Relaxed point defects in CaLa2Se4 (I-42d)

Each is one defect in a periodic cell, named by the atoms that it adds and removes. Nearby atoms may have rearranged, and its site needn't be the most stable one. Unless it was free, the lattice is the bulk crystal's, which may come from another functional.

One Se vacancy (Ca8La16Se31, charge +2), loosely relaxed in r2SCAN+rVV10:
55
Lattice="-8.9865 8.9865 0 8.9865 8.9865 0 0 8.9865 -9.0642" pbc="T T T"
Ca -0.001 17.946 -9.026
Se 2.887 17.298 -8.595
Se -2.864 18.642 -8.612
Se 6.101 18.632 -8.597
Se -6.132 17.337 -8.548
La -5.504 20.235 -8.069
La -3.339 15.737 -7.961
La 5.65 15.727 -7.954
La 3.324 20.212 -7.969
Se -2.878 12.828 -7.266
Se -6.091 14.121 -7.268
Se 2.893 14.12 -7.283
Se -2.85 21.811 -7.278
Ca -0.015 13.645 -6.861
Ca 0.009 22.49 -6.778
Se -0.54 7.754 -6.312
Se -0.665 16.413 -6.333
Se 0.628 19.609 -6.294
La -2.374 10.168 -5.657
La 2.257 16.803 -5.663
La -2.275 19.154 -5.655
La -6.635 16.676 -5.631
Se 3.477 10.604 -5.183
Se -5.189 10.58 -5.02
Se -3.776 16.379 -4.996
Se 5.182 16.352 -5.037
Ca 4.459 13.465 -4.564
Ca -4.482 13.467 -4.541
Se -1.523 12.765 -4.145
Se 7.361 12.834 -4.057
Se -7.386 14.105 -4.06
Se 1.607 14.112 -4.064
La -1.131 6.775 -3.423
La -7.865 11.219 -3.353
La -1.127 15.706 -3.415
La 1.141 11.213 -3.276
Se -1.619 18.63 -2.752
Se 1.626 8.308 -2.742
Se -1.611 9.668 -2.749
Se 1.611 17.298 -2.74
Ca -4.487 8.965 -2.28
Ca 4.5 8.955 -2.225
Se -5.157 11.882 -1.873
Se -3.83 6.108 -1.806
Se 3.844 11.843 -1.837
Se -3.81 15.068 -1.82
La -2.24 12.327 -1.157
La 2.267 5.66 -1.13
La 6.741 12.307 -1.118
La 2.272 14.645 -1.131
Se -0.644 6.082 -0.491
Se 0.666 11.859 -0.459
Se -0.656 15.053 -0.452
Se 0.643 2.751 -0.189
Ca -0.026 17.876 -0.154

One Se vacancy (Ca8La16Se31, charge +1, atomic moments summing to 0.3 μB), relaxed in r2SCAN+rVV10:
55
Lattice="-8.9865 8.9865 0 8.9865 8.9865 0 0 8.9865 -9.0642" pbc="T T T"
Ca -0.002 17.964 -9.047
Se -6.147 17.343 -8.553
Se 2.88 17.308 -8.594
Se -2.873 18.635 -8.603
Se 6.115 18.635 -8.599
La -5.536 20.233 -8.03
La -3.333 15.729 -7.942
La 5.651 15.738 -7.935
La 3.339 20.206 -7.948
Se -2.871 12.829 -7.279
Se -6.1 14.123 -7.281
Se 2.885 14.12 -7.278
Se -2.855 21.817 -7.276
Ca -0.008 13.533 -6.815
Ca 0.006 22.486 -6.786
Se -0.577 7.611 -6.325
Se -0.653 16.377 -6.334
Se 0.635 19.602 -6.305
La -2.274 10.175 -5.67
La 2.26 16.807 -5.672
La -2.276 19.144 -5.661
La -6.663 16.714 -5.644
Se 3.626 10.602 -5.12
Se -5.157 10.591 -5.02
Se -3.792 16.369 -4.999
Se 5.176 16.354 -5.025
Ca -4.487 13.466 -4.538
Ca 4.47 13.469 -4.546
Se -1.597 12.81 -4.088
Se 7.363 12.831 -4.056
Se -7.38 14.115 -4.059
Se 1.605 14.126 -4.075
La -1.141 6.76 -3.413
La -7.851 11.224 -3.375
La 1.12 11.228 -3.369
La -1.146 15.708 -3.414
Se 1.617 8.322 -2.755
Se -1.621 18.63 -2.753
Se -1.619 9.651 -2.748
Se 1.617 17.308 -2.747
Ca -4.488 8.983 -2.289
Ca 4.488 8.977 -2.24
Se -3.84 6.12 -1.794
Se -5.162 11.887 -1.844
Se 3.848 11.855 -1.813
Se -3.832 15.094 -1.797
La -2.225 12.322 -1.156
La 2.25 5.664 -1.126
La 6.745 12.314 -1.128
La 2.255 14.629 -1.144
Se -0.651 6.092 -0.485
Se 0.669 11.855 -0.48
Se -0.661 15.061 -0.462
Se 0.643 2.78 -0.274
Ca -0.025 17.894 -0.139

One Ca vacancy (Ca7La16Se32, charge -2), loosely relaxed in r2SCAN+rVV10:
55
Lattice="-8.9865 8.9865 0 8.9865 8.9865 0 0 8.9865 -9.0642" pbc="T T T"
Se -6.027 17.291 -8.606
Se 2.84 17.299 -8.599
Se -2.842 18.645 -8.607
Se 6.03 18.647 -8.611
La 3.254 11.198 -7.968
La 5.727 15.749 -7.967
La 3.351 20.194 -7.951
La -3.343 15.745 -7.949
Se -2.861 12.842 -7.279
Se -6.122 14.114 -7.277
Se 2.896 14.139 -7.263
Se -2.895 21.805 -7.269
Ca 0.016 13.483 -6.793
Ca -0.011 22.464 -6.805
Se -0.665 7.336 -6.28
Se 0.666 10.643 -6.282
Se -0.665 16.35 -6.289
Se 0.663 19.599 -6.299
La -2.208 10.13 -5.744
La -6.777 16.826 -5.742
La 2.246 16.798 -5.667
La -2.249 19.143 -5.674
Se -5.117 10.61 -5.022
Se 3.841 10.614 -5.027
Se -3.86 16.352 -5.028
Se 5.148 16.35 -5.04
Ca -4.496 13.479 -4.534
Ca 4.494 13.479 -4.532
Se -1.622 12.849 -4.054
Se -7.366 14.111 -4.054
Se 7.365 12.821 -4.041
Se 1.627 14.129 -4.045
La -1.169 6.736 -3.407
La 1.169 11.229 -3.398
La -7.837 11.193 -3.335
La -1.134 15.758 -3.331
Se 1.625 8.319 -2.776
Se -1.624 9.651 -2.776
Se 1.657 17.306 -2.792
Se -1.652 18.638 -2.791
Ca -4.486 8.973 -2.285
Ca 4.495 8.999 -2.277
Se -3.838 6.094 -1.809
Se -5.126 11.849 -1.788
Se 3.831 11.882 -1.8
Se -3.855 15.108 -1.801
La 2.228 5.638 -1.125
La 6.77 12.238 -1.105
La -2.222 12.333 -1.125
La 2.216 14.712 -1.108
Se 0.679 2.958 -0.475
Se -0.667 6.149 -0.473
Se 0.673 11.828 -0.473
Se -0.674 15.019 -0.466
Ca -0.004 8.987 -0.001

One La vacancy (Ca8La15Se32, charge -3), loosely relaxed in r2SCAN+rVV10:
55
Lattice="-8.9865 8.9865 0 8.9865 8.9865 0 0 8.9865 -9.0642" pbc="T T T"
Ca -8.857 18.034 -9.013
Se -6.031 17.283 -8.612
Se 2.886 17.34 -8.623
Se -2.755 18.583 -8.612
Se 6.149 18.625 -8.613
La -3.313 15.736 -7.941
La 5.668 15.721 -7.925
La 3.308 20.215 -7.933
Se -2.838 12.83 -7.267
Se -6.096 14.11 -7.253
Se 2.952 14.172 -7.254
Se -2.764 21.861 -7.263
Ca 0.129 13.418 -6.852
Ca 0.033 22.481 -6.777
Se -0.627 7.376 -6.312
Se 0.587 10.598 -6.275
Se -0.633 16.297 -6.31
Se 0.605 19.571 -6.324
La -2.266 10.132 -5.668
La 2.269 16.785 -5.707
La -6.692 16.954 -5.733
La -2.377 19.178 -5.727
Se -5.176 10.572 -5.052
Se -3.841 16.317 -5.031
Se 5.172 16.352 -5.008
Se 3.796 10.578 -4.921
Ca 4.441 13.434 -4.698
Ca -4.531 13.439 -4.49
Se 7.339 12.837 -4.056
Se -7.388 14.164 -4.072
Se -1.649 12.822 -4.001
Se 1.614 14.123 -4.038
La -1.135 6.734 -3.405
La -7.85 11.248 -3.408
La 1.122 11.217 -3.394
La -1.158 15.724 -3.399
Se -1.656 9.627 -2.755
Se 1.619 17.327 -2.776
Se -1.65 18.629 -2.805
Se 1.594 8.306 -2.74
Ca 4.462 9.022 -2.316
Ca -4.539 9.025 -2.109
Se -5.193 11.885 -1.873
Se -3.821 6.113 -1.804
Se -3.847 15.132 -1.781
Se 3.814 11.891 -1.748
La 2.287 5.503 -1.074
La -2.372 12.274 -1.082
La 6.731 12.329 -1.147
La 2.262 14.668 -1.105
Se 0.593 2.876 -0.54
Se -0.628 6.104 -0.486
Se 0.611 11.883 -0.488
Se -0.635 15.155 -0.482
Ca 0.028 8.967 -0.026

One interstitial Se atom (Ca8La16Se33, charge -2), loosely relaxed in r2SCAN+rVV10:
57
Lattice="-8.9865 8.9865 0 8.9865 8.9865 0 0 8.9865 -9.0642" pbc="T T T"
Ca -0.003 8.996 -9.061
Ca -0.004 17.974 -9.062
Se -6.157 17.289 -8.576
Se 6.144 18.667 -8.578
Se 2.933 17.337 -8.435
Se -2.941 18.616 -8.435
La 3.314 11.246 -7.931
La -3.382 15.74 -7.927
La 5.675 15.707 -7.931
La 3.382 20.207 -7.923
Se -2.871 12.87 -7.293
Se -6.105 14.095 -7.288
Se 2.902 14.159 -7.278
Se -2.906 21.786 -7.277
Ca -0.015 13.638 -6.906
Ca 0.017 22.327 -6.903
Se 0.691 10.992 -6.624
Se 8.266 15.994 -6.609
Se -0.671 16.412 -6.325
Se 0.664 19.546 -6.343
La -2.199 10.272 -5.654
La -6.766 16.678 -5.637
La 2.255 16.798 -5.625
La -2.254 19.143 -5.626
Se -5.14 10.609 -4.993
Se 3.837 10.593 -5.011
Se -3.834 16.335 -4.998
Se 5.142 16.348 -5
Ca 4.485 13.473 -4.561
Se 0.013 8.986 -4.547
Ca -4.495 13.474 -4.498
Se -1.619 12.831 -4.053
Se 7.357 12.823 -4.075
Se -7.371 14.128 -4.065
Se 1.63 14.135 -4.072
La 1.168 20.221 -3.45
La -1.27 6.776 -3.433
La 1.276 11.197 -3.415
La -1.169 15.715 -3.444
Se 1.57 17.306 -2.737
Se -1.568 18.639 -2.732
Se 1.983 8.276 -2.456
Se -1.972 9.693 -2.448
Ca -4.631 8.97 -2.189
Ca 4.637 8.998 -2.162
Se -3.88 6.105 -1.776
Se -5.173 11.889 -1.785
Se 3.874 11.858 -1.774
Se -3.818 15.07 -1.788
La -2.236 3.381 -1.147
La 2.26 5.671 -1.136
La -2.263 12.296 -1.13
La 2.233 14.601 -1.144
Se 0.64 2.94 -0.649
Se -0.636 15.047 -0.625
Se -0.687 6.155 -0.491
Se 0.689 11.83 -0.495

One interstitial Se atom (Ca8La16Se33, charge -1, atomic moments summing to 0.7 μB), loosely relaxed in r2SCAN+rVV10:
57
Lattice="-8.9865 8.9865 0 8.9865 8.9865 0 0 8.9865 -9.0642" pbc="T T T"
Ca -0.037 17.978 -8.998
Se -6.132 17.293 -8.637
Se 6.113 18.658 -8.582
Se 2.938 17.307 -8.469
Se -2.943 18.622 -8.451
La -3.327 15.711 -7.955
La 5.649 15.707 -7.951
La 3.313 11.234 -7.945
La 3.383 20.19 -7.917
Se -2.875 12.832 -7.267
Se -6.093 14.086 -7.304
Se 2.877 14.128 -7.261
Se -2.911 21.789 -7.275
Ca -0.025 13.58 -6.865
Ca -0.006 22.393 -6.878
Se 0.601 10.844 -6.695
Se 8.248 16.135 -6.591
Se -0.66 16.393 -6.326
Se 0.653 19.567 -6.335
La -6.642 16.657 -5.765
La -2.176 10.175 -5.622
La 2.257 16.811 -5.636
La -2.26 19.146 -5.623
Se -5.134 10.599 -4.997
Se 3.792 10.571 -5.01
Se -3.806 16.322 -5.008
Se 5.148 16.349 -5.011
Ca 4.502 13.478 -4.569
Se 0.287 9.003 -4.494
Ca -4.473 13.453 -4.494
Se 7.374 12.837 -4.075
Se -7.356 14.188 -4.064
Se 1.648 14.175 -4.075
Se -1.581 12.81 -4.049
La -7.816 11.256 -3.455
La -1.226 6.785 -3.445
La -1.166 15.72 -3.433
La 1.274 11.325 -3.337
Se 1.553 17.327 -2.756
Se -1.612 18.639 -2.733
Se -1.927 9.664 -2.492
Se 1.759 8.344 -2.295
Ca -4.615 8.963 -2.228
Ca 4.562 8.993 -2.198
Se -3.864 6.099 -1.8
Se -5.168 11.88 -1.791
Se 3.863 11.874 -1.773
Se -3.852 15.082 -1.81
La 2.235 5.629 -1.103
La -2.266 12.295 -1.13
La 6.749 12.353 -1.148
La 2.242 14.645 -1.134
Se 0.648 2.939 -0.638
Se -0.657 15.051 -0.602
Se -0.7 6.124 -0.481
Se 0.674 11.861 -0.45
Ca 8.952 8.99 -0.038

One interstitial Ca atom (Ca9La16Se32, charge +2), relaxed in r2SCAN+rVV10:
57
Lattice="-8.9865 8.9865 0 8.9865 8.9865 0 0 8.9865 -9.0642" pbc="T T T"
Ca 0.023 17.943 -9.02
Se 6.091 18.585 -8.716
Se -6.1 17.313 -8.581
Se 2.893 17.287 -8.633
Se -2.845 18.679 -8.563
La 5.593 15.716 -7.978
La -3.277 15.762 -7.988
La 3.327 20.201 -8.048
La 3.298 11.224 -7.776
Se -6.148 14.165 -7.383
Se -2.898 12.812 -7.347
Se 2.889 14.15 -7.293
Se -2.873 21.858 -7.141
Ca 0.014 13.507 -6.899
Ca 0.06 22.482 -6.683
Se -0.663 7.361 -6.363
Se 0.678 10.591 -6.351
Se -0.65 16.365 -6.347
Se 0.67 19.595 -6.338
La -2.151 9.999 -5.923
La 2.202 7.894 -5.676
La 2.243 16.785 -5.684
La -2.221 19.134 -5.648
Se -5.176 10.628 -5.142
Ca -4.668 13.769 -5.064
Se -3.827 16.438 -5.078
Se 5.159 16.384 -5.055
Se 3.852 10.587 -4.938
Ca 4.514 13.498 -4.502
Se -1.409 12.915 -4.264
Se -7.356 14.141 -4.092
Se 1.673 14.162 -4.093
Se 7.415 12.835 -4.049
La -1.173 6.753 -3.416
La 1.167 11.257 -3.431
Ca -3.501 11.612 -3.367
La -1.152 15.74 -3.429
La 1.122 20.211 -3.393
Se 1.563 8.344 -2.755
Se -1.699 9.675 -2.76
Se 1.617 17.319 -2.76
Se -1.605 18.624 -2.756
Ca 4.488 8.95 -2.317
Ca -4.579 8.822 -2.008
Se -3.826 14.92 -1.895
Se -3.827 6.071 -1.813
Se 3.828 11.868 -1.838
Se -5.308 11.759 -1.515
La 2.228 5.636 -1.153
La 6.725 12.321 -1.179
La 2.228 14.628 -1.187
La -2.083 12.437 -0.779
Se 0.595 2.894 -0.472
Se -0.66 6.127 -0.505
Se 0.703 11.84 -0.484
Se -0.655 15.108 -0.474
Ca 0.035 17.97 -0.105

One interstitial Ca atom (Ca9La16Se32, charge +1, atomic moments summing to 0.5 μB), relaxed in r2SCAN+rVV10:
57
Lattice="-8.9865 8.9865 0 8.9865 8.9865 0 0 8.9865 -9.0642" pbc="T T T"
Ca 0.012 17.961 -9.042
Se 6.079 18.587 -8.721
Se -6.109 17.311 -8.586
Se 2.876 17.294 -8.629
Se -2.856 18.678 -8.578
La 5.6 15.698 -7.998
La -3.278 15.761 -7.992
La 3.343 20.199 -8.028
La 3.28 11.223 -7.791
Se -6.15 14.162 -7.37
Se -2.906 12.82 -7.347
Se 2.875 14.147 -7.3
Se -2.875 21.85 -7.094
Ca 0.001 13.495 -6.904
Ca 0.059 22.461 -6.682
Se -0.657 7.317 -6.374
Se 0.66 10.575 -6.352
Se -0.647 16.367 -6.351
Se 0.672 19.589 -6.337
La -2.19 9.914 -5.883
La 2.195 7.894 -5.678
La 2.246 16.788 -5.686
La -2.226 19.139 -5.663
Se -5.173 10.651 -5.111
Se -3.831 16.446 -5.089
Se 5.146 16.354 -5.056
Ca -4.656 13.762 -5.042
Se 3.845 10.599 -4.945
Ca 4.522 13.488 -4.5
Se -1.39 12.961 -4.284
Se -7.347 14.14 -4.082
Se 1.691 14.164 -4.091
Se 7.43 12.823 -4.033
La -1.154 6.746 -3.421
La -7.843 11.227 -3.391
La 1.137 11.263 -3.433
Ca -3.412 11.612 -3.354
La -1.143 15.753 -3.431
Se 1.581 8.347 -2.754
Se -1.665 9.635 -2.791
Se 1.623 17.322 -2.759
Se -1.605 18.634 -2.764
Ca 4.49 8.963 -2.302
Ca -4.571 8.834 -2.026
Se -3.833 14.965 -1.915
Se -3.828 6.073 -1.814
Se 3.814 11.868 -1.835
Se -5.288 11.762 -1.526
La 6.718 12.322 -1.172
La 2.231 14.617 -1.183
La 2.243 5.646 -1.147
La -2.153 12.49 -0.765
Se 0.598 2.891 -0.472
Se -0.65 6.131 -0.5
Se 0.677 11.852 -0.497
Se -0.648 15.123 -0.491
Ca 0.019 17.973 -0.087

One interstitial La atom (Ca8La17Se32, charge +3), loosely relaxed in r2SCAN+rVV10:
57
Lattice="-8.9865 8.9865 0 8.9865 8.9865 0 0 8.9865 -9.0642" pbc="T T T"
Ca 0.057 17.917 -8.952
Se 2.922 17.259 -8.662
Se 6.077 18.577 -8.716
Se -6.104 17.33 -8.609
Se -2.818 18.64 -8.593
La 5.573 15.637 -8.064
La -3.294 15.759 -7.968
La 3.351 20.18 -7.955
La 3.336 11.223 -7.843
Se 2.898 14.112 -7.358
Se -6.183 14.179 -7.422
Se -2.863 21.826 -7.182
Se -2.943 12.776 -6.915
Ca 0.033 13.478 -6.787
Ca 0.05 22.444 -6.725
Se -0.656 7.285 -6.395
Se 0.661 10.606 -6.318
Se -0.661 16.341 -6.335
Se 0.682 19.572 -6.328
La -2.121 9.761 -5.952
La 2.118 8.021 -5.726
La 2.257 16.701 -5.711
La -2.217 19.174 -5.671
Se -5.231 10.313 -5.115
Se 5.203 16.275 -5.117
Se -3.831 16.601 -5.117
Se 3.852 10.632 -4.96
Ca -4.992 14.181 -4.997
Ca 4.588 13.468 -4.528
Se -7.541 14.156 -4.06
Se 1.868 14.178 -4.131
Se 7.384 12.812 -3.986
La -3.51 11.994 -3.791
Se -0.989 12.993 -3.848
La -1.219 6.739 -3.38
La 1.319 11.263 -3.376
La -1.142 15.852 -3.409
La 1.077 20.169 -3.391
Se -1.862 9.783 -2.864
Se 1.572 17.297 -2.763
Se 1.49 8.344 -2.746
Se -1.642 18.688 -2.726
Ca 4.466 8.976 -2.319
Ca -4.597 8.839 -2.124
Se -3.862 14.856 -2.076
Se -3.826 6.072 -1.787
Se 3.876 11.865 -1.761
Se -5.245 11.704 -1.634
La 2.186 5.625 -1.157
La 2.218 14.642 -1.21
La -2.256 3.352 -1.087
La -2.029 12.355 -0.842
Se 0.632 2.886 -0.46
Se -0.689 6.088 -0.457
Se -0.691 15.112 -0.495
Se 0.743 11.806 -0.433
Ca 0.034 17.967 -0.135

One interstitial La atom (Ca8La17Se32, charge +2, atomic moments summing to 0.6 μB), loosely relaxed in r2SCAN+rVV10:
57
Lattice="-8.9865 8.9865 0 8.9865 8.9865 0 0 8.9865 -9.0642" pbc="T T T"
Ca 0.037 17.922 -8.976
Se 2.901 17.262 -8.65
Se 6.059 18.587 -8.749
Se -6.111 17.32 -8.604
Se -2.829 18.638 -8.591
La 5.593 15.67 -8.046
La -3.292 15.755 -7.972
La 3.348 20.176 -7.958
La 3.317 11.214 -7.842
Se 2.896 14.11 -7.36
Se -6.181 14.171 -7.41
Se -2.859 21.828 -7.197
Se -2.926 12.787 -6.959
Ca 0.028 13.468 -6.778
Ca 0.046 22.442 -6.718
Se -0.649 7.267 -6.388
Se 0.662 10.596 -6.316
Se -0.665 16.338 -6.335
Se 0.659 19.572 -6.336
La -2.172 9.785 -5.926
La 2.112 7.999 -5.72
La 2.246 16.699 -5.705
La -2.226 19.175 -5.677
Se 5.18 16.262 -5.113
Se -3.836 16.591 -5.117
Se 3.71 19.304 -5.116
Se 3.856 10.63 -4.96
Ca -4.948 14.138 -4.989
Ca 4.601 13.463 -4.537
Se -7.513 14.146 -4.058
Se 1.891 14.176 -4.132
Se 7.395 12.817 -3.992
La -3.481 11.962 -3.808
Se -0.964 13.024 -3.813
La -1.213 6.771 -3.399
La 1.31 11.256 -3.383
La -1.154 15.863 -3.401
La 1.087 20.168 -3.393
Se -1.813 9.739 -2.872
Se 1.583 17.299 -2.753
Se 1.518 8.338 -2.744
Se -1.637 18.703 -2.736
Ca 4.471 8.982 -2.303
Ca -4.572 8.867 -2.116
Se -3.862 14.897 -2.045
Se -3.831 6.081 -1.787
Se 3.869 11.872 -1.766
Se -5.248 11.714 -1.615
La 2.193 5.62 -1.155
La 2.219 14.636 -1.21
La -2.259 3.362 -1.092
La -2.046 12.353 -0.871
Se 0.62 2.878 -0.46
Se -0.684 6.094 -0.463
Se -0.686 15.111 -0.499
Se 0.732 11.808 -0.44
Ca 0.016 17.962 -0.119

Se in place of one Ca atom (Ca7La16Se33, charge +2), loosely relaxed in r2SCAN+rVV10:
56
Lattice="-8.9865 8.9865 0 8.9865 8.9865 0 0 8.9865 -9.0642" pbc="T T T"
Ca 0.015 17.936 -9.053
Se -2.827 18.621 -8.65
Se -6.005 17.287 -8.616
Se 3.21 17.406 -8.622
Se 6.016 18.51 -8.582
Se -0.434 9.592 -8.301
La -5.531 20.181 -8.093
La -3.318 15.716 -7.968
La 5.722 15.579 -7.932
La 3.288 20.326 -7.914
Se 2.874 14.124 -7.367
Se -2.848 12.77 -7.314
Se -6.105 14.161 -7.261
Se -2.897 21.713 -7.254
Ca 0.025 13.534 -6.793
Ca -0.004 22.46 -6.819
Se -0.633 16.369 -6.352
Se -0.659 7.445 -6.304
Se 1.092 10.522 -6.284
Se 0.664 19.56 -6.33
La -6.703 16.708 -5.709
La 2.295 16.814 -5.69
La -2.219 19.105 -5.719
La -2.305 10.144 -5.589
Se 3.511 10.648 -5.087
Se -5.146 10.611 -5.024
Se 5.176 16.347 -5.031
Se -3.804 16.404 -5.04
Ca -4.48 13.494 -4.55
Ca 4.457 13.515 -4.542
Se -1.583 12.815 -4.098
Se 7.366 12.823 -4.121
Se -7.392 14.102 -4.064
Se 1.613 14.121 -4.071
La -1.138 6.717 -3.392
La 1.092 20.159 -3.403
La -1.097 15.771 -3.348
La 1.077 11.271 -3.234
Se 1.63 17.314 -2.814
Se -1.703 18.672 -2.804
Se 1.612 8.33 -2.749
Se -1.607 9.643 -2.733
Ca 4.48 8.951 -2.384
Ca -4.512 8.955 -2.264
Se -3.775 15.1 -1.851
Se -3.816 6.079 -1.826
Se 3.805 11.829 -1.815
Se -5.242 11.912 -1.848
La 2.361 5.767 -1.21
La -2.243 12.332 -1.168
La 6.648 12.357 -1.232
La 2.212 14.748 -1.119
Se -0.564 6.008 -0.503
Se 0.646 11.842 -0.402
Se -0.682 14.993 -0.445
Se 0.486 2.645 -0.33

Se in place of one Ca atom (Ca7La16Se33, charge +4), loosely relaxed in r2SCAN+rVV10:
56
Lattice="-8.9865 8.9865 0 8.9865 8.9865 0 0 8.9865 -9.0642" pbc="T T T"
Se -3.445 18.489 -8.665
Se 6.388 18.453 -8.729
Se 3.007 17.436 -8.582
Se -5.561 17.348 -8.54
La 3.121 11.376 -7.904
La 3.143 20.361 -7.863
La -3.252 15.51 -7.818
La 5.645 15.633 -7.842
Se -6.169 14.333 -7.33
Se -2.841 21.692 -7.328
Se -2.988 12.619 -7.203
Se 2.913 14.238 -7.25
Ca 0.019 13.455 -6.792
Ca 0.018 22.47 -6.754
Se -0.665 16.398 -6.358
Se 0.591 19.576 -6.357
Se 0.636 10.592 -6.272
Se -0.689 7.297 -6.23
La -2.348 19.009 -5.812
La 2.273 16.856 -5.682
La 2.195 7.906 -5.602
La -2.198 10.041 -5.63
Se -5.15 10.589 -5.027
Se 3.819 10.599 -5.001
Se 5.154 16.325 -4.963
Se -3.826 16.366 -4.97
Ca 4.446 13.436 -4.515
Ca -4.544 13.482 -4.469
Se -1.627 12.846 -4.085
Se 1.599 14.144 -4.117
Se -7.455 14.159 -4.062
Se 7.289 12.417 -3.993
La -1.144 15.702 -3.483
La -7.742 11.26 -3.372
La 1.137 11.274 -3.377
La -1.158 6.767 -3.327
Se -1.558 19.091 -2.822
Se 1.591 8.347 -2.684
Se 1.592 17.292 -2.738
Se -1.615 9.663 -2.629
Ca -4.502 8.986 -2.468
Ca 4.441 9.015 -2.239
Se -3.738 6.089 -1.797
Se -5.208 11.872 -1.806
Se -3.773 15.133 -1.765
Se 3.823 11.86 -1.702
La 2.389 14.634 -1.268
La -2.386 12.375 -1.247
La 2.26 5.655 -1.136
La -2.236 3.439 -0.977
Se -0.599 17.524 -0.705
Se 0.65 2.982 -0.465
Se 0.531 12.153 -0.479
Se -0.52 15.027 -0.471
Se -0.632 6.151 -0.405
Ca 0.135 8.97 -0.014

Se in place of one Ca atom (Ca7La16Se33, charge -2), loosely relaxed in r2SCAN+rVV10:
56
Lattice="-8.9865 8.9865 0 8.9865 8.9865 0 0 8.9865 -9.0642" pbc="T T T"
Ca -0.006 17.963 -9.039
Se -6.021 17.289 -8.609
Se 2.835 17.319 -8.61
Se -2.858 18.636 -8.632
Se 5.874 18.824 -8.564
La 3.211 11.203 -7.964
La 5.8 15.846 -8.003
La -3.336 15.772 -7.903
La 3.288 20.246 -7.924
Se -6.127 14.143 -7.257
Se 2.871 14.143 -7.266
Se -2.918 21.832 -7.288
Se -2.854 12.907 -7.246
Ca 0.008 13.518 -6.766
Ca -0.001 22.459 -6.629
Se 0.641 10.652 -6.287
Se -0.674 16.383 -6.256
Se 0.65 19.605 -6.286
Se -0.645 7.333 -6.221
La -2.234 10.191 -5.726
La -6.765 16.845 -5.736
La 2.262 16.809 -5.693
La -2.281 19.194 -5.728
Se 5.16 16.381 -5.053
Se 3.816 10.639 -5.028
Se -5.13 10.653 -5.015
Se -3.861 16.392 -4.996
Ca 4.497 13.507 -4.615
Ca -4.479 13.515 -4.534
Se 7.355 12.891 -4.061
Se -1.611 12.875 -4.017
Se -7.349 14.124 -4.031
Se 1.642 14.157 -4.044
La -1.139 6.76 -3.372
La 1.163 11.26 -3.406
La -7.858 11.209 -3.325
La -1.125 15.825 -3.243
Se -1.709 18.785 -2.896
Se 1.633 8.344 -2.772
Se -1.625 9.657 -2.787
Se 1.709 17.326 -2.832
Ca -4.482 8.99 -2.312
Ca 4.49 9.024 -2.27
Se -3.761 6.139 -1.812
Se -5.18 11.833 -1.788
Se 3.827 11.921 -1.798
Se -3.84 15.058 -1.784
La 2.39 14.71 -1.155
La -2.229 3.33 -1.102
La 2.228 5.648 -1.107
La -2.307 12.233 -1.145
Se 0.65 2.967 -0.467
Se 0.644 11.787 -0.49
Se -0.897 16.89 -0.497
Se -0.653 6.161 -0.433
Se -0.439 14.58 -0.374

Se in place of one Ca atom (Ca7La16Se33, charge -4), relaxed in r2SCAN+rVV10:
56
Lattice="-8.9865 8.9865 0 8.9865 8.9865 0 0 8.9865 -9.0642" pbc="T T T"
Ca -0.037 18.104 -8.949
Se -5.913 17.119 -8.595
Se 2.775 17.397 -8.615
Se -2.88 18.639 -8.615
Se 5.88 18.526 -8.527
La 2.78 11.05 -8.173
La -3.278 15.688 -7.996
La 5.777 15.654 -7.933
La 3.342 20.211 -7.941
Se -2.807 12.785 -7.295
Se 3.001 14.144 -7.272
Se -6.112 14.062 -7.247
Se -2.749 21.819 -7.199
Ca 0.043 13.541 -6.694
Ca 0.055 22.421 -6.648
Se -0.636 7.311 -6.263
Se 0.557 10.682 -6.176
Se -0.658 16.347 -6.245
Se 0.664 19.583 -6.211
La -2.307 19.158 -5.751
La -2.257 10.092 -5.715
La -6.744 16.769 -5.741
La 2.289 16.757 -5.738
Se 3.763 10.598 -5.142
Se -3.876 16.26 -5.07
Se -5.124 10.585 -5.025
Se 5.179 16.314 -5.038
Ca -4.548 13.436 -4.492
Ca 4.523 13.408 -4.534
Se 1.643 14.072 -4.075
Se -1.678 12.838 -4.006
Se -7.377 14.094 -3.993
Se 7.369 12.746 -3.908
La -1.209 6.699 -3.376
La 1.164 11.248 -3.365
La -1.118 15.704 -3.315
La -7.888 11.082 -3.054
Se -1.841 18.496 -2.969
Se 1.617 8.381 -2.855
Se 1.771 17.163 -2.93
Se -1.626 9.649 -2.79
Ca 4.44 8.977 -2.353
Ca -4.466 8.935 -2.321
Se -3.87 6.087 -1.84
Se -5.137 11.783 -1.794
Se 3.898 11.835 -1.792
Se -3.822 15.096 -1.786
La 2.26 5.946 -1.131
La -2.267 12.279 -1.075
La 2.241 14.659 -1.111
La 6.98 11.815 -0.961
Se 0.306 0.811 -0.502
Se -0.72 6.493 -0.511
Se 0.675 11.848 -0.459
Se -0.666 14.957 -0.466
Se 0.722 3.749 -0.379
